Relaxed structures: P-3m1 SnS2(0001) on P-6m2 GaSe(0001)

1 cell of SnS2(0001) on 1 of GaSe(0001), with [2-1-10] along [11-20]; the film is strained by +2.6% and +2.6% in the plane and −2.3% along its normal. The learned potential PET-MAD placed the film on the substrate, for up to three pairs of terminations. DFT then relaxed up to 6 Å on each side of the interface, with the rest of the substrate held and the rest of the film rigid, and the same atoms of each slab alone.

The strained slab of P-3m1 SnS2(0001) alone (8 S and 4 Sn atoms), relaxed in r2SCAN+rVV10:
12
Lattice="3.7598 0 0 -1.8799 3.2561 0 0 0 33.6" pbc="T T F"
S 1.855 1.079 6.649
Sn -0.024 2.166 8.076
S 1.855 3.25 9.509
S -0.026 2.17 12.492
Sn 1.854 3.255 13.922
S 1.854 1.084 15.353
S -0.026 2.17 18.285
Sn 1.854 3.255 19.716
S 1.854 1.084 21.146
S -0.028 2.172 24.091
Sn 3.733 0.002 25.521
S 1.853 1.087 26.951

The interface (8 Ga, 8 S, 8 Se and 4 Sn atoms), relaxed in r2SCAN+rVV10:
28
Lattice="3.7598 0 0 -1.8799 3.2561 0 0 0 67.2" pbc="T T F"
Se -0.001 0.003 7.544
Ga -0.002 2.173 8.706
Ga 0.001 2.171 11.146
Se 0 0 12.307
Se 1.88 1.085 15.574
Ga 0 0 16.733
Ga 0 0 19.165
Se 1.88 1.085 20.323
Se 0 0 23.59
Ga 0 2.171 24.747
Ga 0 2.171 27.178
Se 0 0 28.335
Se 1.88 1.085 31.602
Ga 0 0 32.757
Ga 1.879 3.255 35.184
Se 1.879 1.084 36.333
S -0.007 2.154 39.39
Sn 1.872 1.068 40.819
S 1.872 3.239 42.243
S 1.863 1.068 45.244
Sn 1.863 3.239 46.675
S -0.017 2.154 48.105
S 1.863 1.068 51.038
Sn 1.863 3.239 52.469
S -0.017 2.154 53.899
S 1.859 1.067 56.844
Sn 1.86 3.24 58.274
S -0.02 2.154 59.704
